Relaxed surfaces of TaAlAg (P2/m)

Miller indices refer to the conventional cell with roughly a = 5.0 Å, b = 2.8 Å, c = 28.2 Å, beta = 91.1°. A slab's termination, or an adsorbate's site, needn't be the most stable one. Unless it was free, the lattice is the bulk crystal's, which may come from another functional.

A (001) slab (8 Ag, 8 Al and 8 Ta atoms), relaxed in RPBE:
24
Lattice="2.8751 0 0 0 5.1026 0 0 0 41.1462" pbc="T T F"
Ag 0 1.239 7.478
Ag 1.438 3.799 7.501
Ag 1.438 0.359 9.937
Ag 0 2.915 9.97
Al 1.438 2.023 12.306
Ta 0 4.573 12.388
Ta 0 1.072 14.674
Al 1.438 3.624 14.694
Al 1.438 0.126 17.041
Ta 0 2.676 17.044
Al 1.438 1.747 19.398
Ta 0 4.297 19.394
Al 1.438 3.355 21.748
Ta 0 0.805 21.752
Ta 0 2.427 24.102
Al 1.438 4.977 24.105
Al 1.438 1.479 26.453
Ta 0 4.031 26.473
Ta 0 0.53 28.758
Al 1.438 3.079 28.84
Ag 0 2.187 31.176
Ag 1.438 4.743 31.209
Ag 1.438 1.303 33.645
Ag 0 3.864 33.668

A (001) slab with O added as an adsorbate (32 Ag, 32 Al, 1 O and 32 Ta atoms), relaxed in RPBE with the first 48 atoms held:
97
Lattice="5.7501 5.1026 0 -5.7501 5.1026 0 0 0 41.1462" pbc="T T F"
Ag 0 1.239 6.228
Ag -2.875 6.341 6.228
Ag 0 6.341 6.228
Ag 2.875 6.341 6.228
Ag -1.438 3.799 6.251
Ag 1.438 3.799 6.251
Ag -1.438 8.902 6.251
Ag 1.438 8.902 6.251
Ag -2.875 2.915 8.72
Ag 0 2.915 8.72
Ag 2.875 2.915 8.72
Ag -4.313 5.462 8.687
Ag -1.438 5.462 8.687
Ag 1.438 5.462 8.687
Ag 4.313 5.462 8.687
Ag 0 8.018 8.72
Al -1.438 2.023 11.056
Al 1.438 2.023 11.056
Ta -2.875 4.573 11.138
Ta 0 4.573 11.138
Ta 2.875 4.573 11.138
Al -1.438 7.126 11.056
Al 1.438 7.126 11.056
Ta 0 9.675 11.138
Ta 0 1.072 13.424
Al -1.438 3.624 13.444
Al 1.438 3.624 13.444
Ta -2.875 6.174 13.424
Ta 0 6.174 13.424
Ta 2.875 6.174 13.424
Al -1.438 8.726 13.444
Al 1.438 8.726 13.444
Ta -2.875 2.676 15.794
Ta 0 2.676 15.794
Ta 2.875 2.676 15.794
Al -4.313 5.228 15.791
Al -1.438 5.228 15.791
Al 1.438 5.228 15.791
Al 4.313 5.228 15.791
Ta 0 7.778 15.794
Al -1.438 1.747 18.148
Al 1.438 1.747 18.148
Ta -2.875 4.297 18.144
Ta 0 4.297 18.144
Ta 2.875 4.297 18.144
Al -1.438 6.85 18.148
Al 1.438 6.85 18.148
Ta 0 9.4 18.144
Ta 0 0.801 20.503
Al -1.438 3.353 20.496
Al 1.438 3.353 20.496
Ta -2.876 5.906 20.506
Ta 0 5.903 20.504
Ta 2.876 5.906 20.506
Al -1.437 8.455 20.497
Al 1.437 8.455 20.497
Ta 0 2.43 22.846
Al -4.312 4.978 22.856
Al -1.437 4.976 22.859
Al 1.437 4.976 22.859
Al 4.312 4.978 22.856
Ta -2.875 7.532 22.851
Ta 0 7.53 22.85
Ta 2.875 7.532 22.851
Al -1.438 1.487 25.193
Al 1.438 1.487 25.193
Ta -2.877 4.037 25.229
Ta 0 4.028 25.227
Ta 2.877 4.037 25.229
Al -1.437 6.585 25.201
Al 1.437 6.585 25.201
Ta 0 9.134 25.222
Ta 0 0.567 27.478
Ta -2.88 5.664 27.499
Ta 0 5.657 27.503
Ta 2.88 5.664 27.499
Al -1.442 3.094 27.598
Al 1.442 3.094 27.598
Al -1.438 8.205 27.602
Al 1.438 8.205 27.602
Ag 0 2.183 29.947
Ag -4.316 4.747 29.941
Ag -1.435 4.742 29.925
Ag 1.435 4.742 29.925
Ag 4.316 4.747 29.941
Ag 0 7.327 29.936
Ag -2.895 7.274 29.968
Ag 2.895 7.274 29.968
Ag -2.866 3.898 32.365
Ag 0 3.904 32.382
Ag 2.866 3.898 32.365
Ag -1.424 6.419 32.356
Ag 1.424 6.419 32.356
Ag -1.516 1.382 32.488
Ag 1.516 1.382 32.488
Ag 0 8.9 32.452
O 0 0.452 33.71

A (001) slab with O added as an adsorbate (32 Ag, 32 Al, 1 O and 32 Ta atoms), relaxed in RPBE with the first 48 atoms held:
97
Lattice="5.7501 5.1026 0 -5.7501 5.1026 0 0 0 41.1462" pbc="T T F"
Ag 0 1.239 6.228
Ag -2.875 6.341 6.228
Ag 0 6.341 6.228
Ag 2.875 6.341 6.228
Ag -1.438 3.799 6.251
Ag 1.438 3.799 6.251
Ag -1.438 8.902 6.251
Ag 1.438 8.902 6.251
Ag -2.875 2.915 8.72
Ag 0 2.915 8.72
Ag 2.875 2.915 8.72
Ag -4.313 5.462 8.687
Ag -1.438 5.462 8.687
Ag 1.438 5.462 8.687
Ag 4.313 5.462 8.687
Ag 0 8.018 8.72
Al -1.438 2.023 11.056
Al 1.438 2.023 11.056
Ta -2.875 4.573 11.138
Ta 0 4.573 11.138
Ta 2.875 4.573 11.138
Al -1.438 7.126 11.056
Al 1.438 7.126 11.056
Ta 0 9.675 11.138
Ta 0 1.072 13.424
Al -1.438 3.624 13.444
Al 1.438 3.624 13.444
Ta -2.875 6.174 13.424
Ta 0 6.174 13.424
Ta 2.875 6.174 13.424
Al -1.438 8.726 13.444
Al 1.438 8.726 13.444
Ta -2.875 2.676 15.794
Ta 0 2.676 15.794
Ta 2.875 2.676 15.794
Al -4.313 5.228 15.791
Al -1.438 5.228 15.791
Al 1.438 5.228 15.791
Al 4.313 5.228 15.791
Ta 0 7.778 15.794
Al -1.438 1.747 18.148
Al 1.438 1.747 18.148
Ta -2.875 4.297 18.144
Ta 0 4.297 18.144
Ta 2.875 4.297 18.144
Al -1.438 6.85 18.148
Al 1.438 6.85 18.148
Ta 0 9.4 18.144
Ta 0 0.8 20.505
Al -1.437 3.352 20.497
Al 1.438 3.352 20.496
Ta -2.875 5.902 20.505
Ta 0 5.904 20.504
Ta 2.875 5.904 20.504
Al -1.438 8.454 20.497
Al 1.438 8.455 20.497
Ta 0.001 2.424 22.85
Al -4.313 4.974 22.86
Al -1.438 4.975 22.858
Al 1.438 4.975 22.853
Al 4.313 4.975 22.858
Ta -2.876 7.527 22.85
Ta -0.001 7.529 22.852
Ta 2.876 7.529 22.852
Al -1.433 1.482 25.2
Al 1.438 1.48 25.205
Ta -2.873 4.03 25.234
Ta 0.001 4.032 25.217
Ta 2.875 4.032 25.217
Al -1.442 6.585 25.2
Al 1.438 6.583 25.195
Ta -0.002 9.132 25.234
Ta -0.004 0.55 27.509
Ta -2.871 5.652 27.509
Ta -0.001 5.652 27.486
Ta 2.876 5.652 27.486
Al -1.432 3.095 27.599
Al 1.438 3.085 27.583
Al -1.443 8.197 27.599
Al 1.438 8.194 27.613
Ag 0.024 2.18 29.943
Ag -1.451 4.733 29.944
Ag 4.326 4.733 29.944
Ag 1.438 4.767 29.918
Ag -2.899 7.283 29.943
Ag -0.014 7.305 29.942
Ag 2.889 7.305 29.942
Ag -4.313 4.739 29.973
Ag -1.458 1.341 32.358
Ag 0.008 3.908 32.357
Ag 2.867 3.908 32.357
Ag -1.417 6.444 32.358
Ag 1.438 6.424 32.393
Ag 1.438 1.431 32.487
Ag -2.821 3.871 32.505
Ag -0.054 8.974 32.505
O -4.313 4.81 33.778
